Relaxed surfaces of WV3Ta4Si16 (P222)

Miller indices refer to the conventional cell with roughly a = 8.4 Å, b = 4.7 Å, c = 8.5 Å. A slab's termination, or an adsorbate's site, needn't be the most stable one. Unless it was free, the lattice is the bulk crystal's, which may come from another functional.

A (311) slab (80 Si, 20 Ta, 15 V and 5 W atoms), relaxed in r2SCAN with the first 43 atoms held:
120
Lattice="9.7135 0 0 3.0454 14.7937 0 0 0 24.8387" pbc="T T F"
W 0 0 10.396
V 4.857 0 10.396
V 1.523 7.397 10.396
V 6.379 7.397 10.396
Si 3.745 2.391 10.506
Si 8.602 2.415 10.471
Si 5.268 9.782 10.515
Si 10.125 9.788 10.506
Si 5.03 3.823 12.039
Si 9.952 3.815 12.032
Ta 3.947 6.238 12.111
Ta 8.812 6.231 12.107
Si 6.586 11.199 12.067
Si 11.441 11.192 12.063
Ta 5.473 13.628 12.124
Ta 10.332 13.619 12.118
Si 6.161 1.221 12.177
Si 1.33 1.271 12.211
Si 2.835 8.663 12.166
Si 7.701 8.661 12.164
Si 3.745 0.985 12.578
Si 8.602 0.961 12.613
Si 5.268 8.388 12.569
Si 10.125 8.382 12.578
V 2.634 3.376 12.688
W 7.491 3.376 12.688
V 4.157 10.773 12.688
V 9.013 10.773 12.688
Si 1.523 5.768 12.797
Si 6.379 5.791 12.762
Si 3.045 13.158 12.806
Si 7.902 13.165 12.797
Si 2.807 7.2 14.33
Si 7.729 7.191 14.324
Ta 5.064 2.202 14.409
Ta 9.918 2.211 14.415
Ta 6.589 9.608 14.398
Ta 11.438 9.614 14.402
Si 4.364 14.576 14.359
Si 9.218 14.569 14.354
Si 3.938 4.597 14.469
Si 5.478 12.038 14.455
Si 10.326 12.04 14.457
Si 2.512 1.866 7.51
Si 7.355 1.88 7.522
Si 1.314 4.283 7.502
Si 6.169 4.278 7.499
Si 4.036 9.206 7.52
Si 8.888 9.256 7.537
Si 2.814 11.738 7.484
Si 7.7 11.688 7.47
Ta 5.124 6.794 7.672
Ta 9.984 6.81 7.67
Ta 6.645 14.206 7.665
Ta 11.497 14.228 7.673
Si 4.877 1.627 7.93
Si 9.733 1.646 7.903
Si 11.258 9.018 7.919
Si 7.555 6.25 7.971
Si 2.693 6.251 7.995
Si 6.42 8.961 7.962
Si 9.072 13.646 7.988
Si 4.208 13.69 8.002
V 3.769 3.959 8.284
V 8.628 3.964 8.277
V 10.137 11.348 8.27
W 5.284 11.359 8.267
Si 2.441 0.414 9.683
Si 7.245 0.415 9.694
Si 3.938 7.784 9.712
Si 8.801 7.788 9.718
Ta 1.324 2.827 9.823
Ta 6.174 2.839 9.831
Ta 2.842 10.215 9.816
Ta 7.704 10.222 9.836
Si 5.093 5.292 9.885
Si 9.96 5.291 9.88
Si 11.464 12.647 9.884
Si 6.629 12.694 9.923
Si 7.507 5.034 10.233
Si 2.651 5.016 10.258
Si 4.174 12.379 10.301
Si 9.03 12.413 10.253
Si 8.802 4.646 14.533
Si 6.364 4.346 14.888
Si 1.51 4.366 14.867
V 10.127 6.769 14.947
Si 3.037 11.762 14.87
Si 7.895 11.761 14.872
V 6.789 14.168 14.948
W 5.272 6.762 14.952
Si 4.174 9.177 15.032
V 11.652 14.169 14.955
Si 7.507 1.735 15.088
Si 2.65 1.752 15.064
Si 9.032 9.148 15.066
Ta 2.822 5.631 16.62
Ta 7.663 5.631 16.632
Ta 4.345 13.042 16.618
Ta 9.2 13.043 16.621
Si 0.169 0.652 16.815
Si 5.026 0.652 16.809
Si 3.898 3.212 16.813
Si 8.755 3.219 16.82
Si 5.449 10.629 16.811
Si 10.245 10.64 16.81
V 1.451 2.775 16.937
V 6.305 2.769 16.941
Si 1.68 8.003 16.853
Si 6.545 8.046 16.887
W 2.984 10.167 16.943
V 7.83 10.168 16.938
Si 2.574 0.453 17.206
Si 7.428 0.454 17.23
Si 8.955 7.846 17.203
Si 5.248 5.221 17.308
Si 10.115 5.236 17.275
Si 4.091 7.852 17.259
Si 6.788 12.62 17.27
Si 11.641 12.616 17.289

A (001) slab (32 Si, 8 Ta, 6 V and 2 W atoms), relaxed in r2SCAN with the first 24 atoms held:
48
Lattice="4.6465 0 0 0 8.307 0 0 0 29.8535" pbc="T T F"
W 0 0 11.715
Si 2.323 1.294 11.715
Si 0 2.912 11.715
V 2.323 4.153 11.715
Si 0 5.395 11.715
Si 2.323 7.013 11.715
Ta 3.49 2.084 13.849
Ta 1.156 6.223 13.849
Si 1.182 0.788 13.873
Si 1.165 3.401 13.851
Si 3.482 4.906 13.851
Si 3.465 7.519 13.873
V 2.323 0 15.98
Si 0 1.252 15.98
Si 2.323 2.901 15.98
V 0 4.153 15.98
Si 2.323 5.406 15.98
Si 0 7.055 15.98
Si 3.465 0.788 18.087
Ta 1.156 2.084 18.111
Si 3.482 3.401 18.109
Si 1.165 4.906 18.109
Ta 3.49 6.223 18.111
Si 1.182 7.519 18.087
Si 4.64 1.309 7.331
Si 2.35 2.849 7.335
Si 2.296 5.458 7.335
Si 0.006 6.998 7.331
V 2.323 0 7.615
V 0 4.153 7.635
Si 3.494 0.799 9.535
Si 1.152 7.508 9.535
Ta 1.155 2.087 9.58
Si 3.454 3.386 9.566
Si 1.193 4.921 9.566
Ta 3.491 6.22 9.58
W 0 0 20.192
V 2.323 4.153 20.17
Si 2.313 1.302 20.299
Si 0.035 2.913 20.276
Si 4.611 5.394 20.276
Si 2.334 7.005 20.299
Ta 3.564 2.089 22.333
Ta 1.083 6.218 22.333
Si 1.333 3.432 22.44
Si 3.313 4.875 22.44
Si 1.126 0.603 22.502
Si 3.52 7.704 22.502

A (101) slab (32 Si, 8 Ta, 6 V and 2 W atoms), relaxed in r2SCAN with the first 16 atoms held:
48
Lattice="4.6465 0 0 0 11.9066 0 0 0 25.7241" pbc="T T F"
W 0 0 11.376
Ta 1.156 2.983 11.38
V 0 5.953 11.376
Ta 1.156 8.924 11.372
Si 2.323 0.903 12.304
Si 3.482 3.903 12.323
Si 2.323 6.827 12.274
Si 3.465 9.81 12.318
Si 1.165 4.953 13.401
Si 1.182 10.91 13.447
Si 0 2.032 13.463
Si 0 7.978 13.455
Ta 3.49 5.871 14.346
V 2.323 2.898 14.352
V 2.323 8.851 14.352
Ta 3.49 11.832 14.358
Si 0.003 8.182 7.532
Si 1.167 11.044 7.542
Si 4.625 2.27 7.567
Si 1.158 5.1 7.551
Ta 3.487 0.091 8.425
Ta 3.47 6.05 8.417
V 2.286 3.071 8.559
V 2.295 9.014 8.557
Si 1.16 0.993 9.205
Si 1.139 6.951 9.246
Si 4.621 9.865 9.243
Si 4.62 3.956 9.279
Si 3.488 2.06 10.419
Si 2.299 5.065 10.435
Si 3.506 7.964 10.411
Si 2.301 10.992 10.416
Si 1.188 0.882 15.316
Si 4.63 3.783 15.284
Si 1.206 6.828 15.273
Si 4.62 9.738 15.291
Si 2.298 4.88 16.439
Si 2.285 10.854 16.447
Si 3.462 1.886 16.476
Si 3.432 7.907 16.501
W 4.607 5.792 17.173
V 4.607 11.734 17.16
Ta 1.145 2.796 17.313
Ta 1.125 8.754 17.323
Si 2.311 0.636 18.167
Si 3.477 3.702 18.189
Si 2.301 6.602 18.179
Si 3.456 9.737 18.2

A (111) slab (48 Si, 12 Ta, 9 V and 3 W atoms), relaxed in r2SCAN with the first 24 atoms held:
72
Lattice="9.5182 0 0 2.2683 9.4449 0 0 0 24.9791" pbc="T T F"
Si 4.668 2.521 11.137
Si 9.407 2.558 11.112
Si 5.805 7.24 11.129
Si 10.522 7.218 11.122
W 0 0 11.465
V 4.759 0 11.465
V 1.134 4.722 11.465
V 5.893 4.722 11.465
Ta 2.383 1.924 12.388
Ta 7.135 1.931 12.374
Ta 3.523 6.647 12.379
Ta 8.264 6.646 12.381
Si 3.666 4.114 12.744
Si 8.426 4.114 12.744
Si 4.81 8.835 12.749
Si 9.523 8.846 12.725
Si 4.85 1.337 13.627
Si 10.783 6.032 13.616
Si 5.982 6.051 13.629
Si 9.629 1.341 13.671
Si 1.093 3.589 13.848
Si 5.852 3.589 13.848
Si 6.977 8.314 13.843
Si 2.264 8.303 13.867
Si 2.416 4.274 7.41
Si 3.536 8.976 7.432
Si 7.173 4.254 7.462
Si 8.31 8.965 7.456
W 2.335 1.823 7.985
V 7.081 1.811 7.979
V 3.463 6.534 7.968
V 8.223 6.529 7.98
Ta 4.72 3.689 8.716
Ta 9.496 3.685 8.703
Ta 5.862 8.414 8.707
Ta 10.618 8.407 8.721
Si 4.805 1.178 8.816
Si 9.549 1.174 8.828
Si 5.938 5.901 8.822
Si 10.698 5.899 8.817
Si 2.406 3.136 10.033
Si 7.146 3.136 9.977
Si 3.563 7.835 9.964
Si 8.278 7.853 9.982
Si 2.29 0.633 10.192
Si 6.993 0.637 10.166
Si 3.377 5.364 10.166
Si 8.142 5.354 10.17
Si 2.346 0.804 14.891
Si 7.089 0.839 14.869
Si 3.477 5.527 14.883
Si 8.197 5.505 14.869
V 3.613 2.986 15.01
V 8.371 2.989 15.015
V 4.755 7.706 15.017
W 9.505 7.708 15.03
Ta 4.768 0.165 16.05
Ta 5.891 4.89 16.045
Ta 9.525 0.169 16.062
Ta 10.654 4.907 16.054
Si 1.229 2.426 16.547
Si 5.999 2.408 16.535
Si 2.34 7.141 16.551
Si 7.159 7.113 16.581
Si 3.441 4.274 17.224
Si 8.19 4.273 17.236
Si 4.574 8.984 17.224
Si 9.345 9.002 17.3
Si 8.3 1.948 17.449
Si 3.54 1.951 17.441
Si 4.711 6.662 17.455
Si 9.412 6.658 17.525
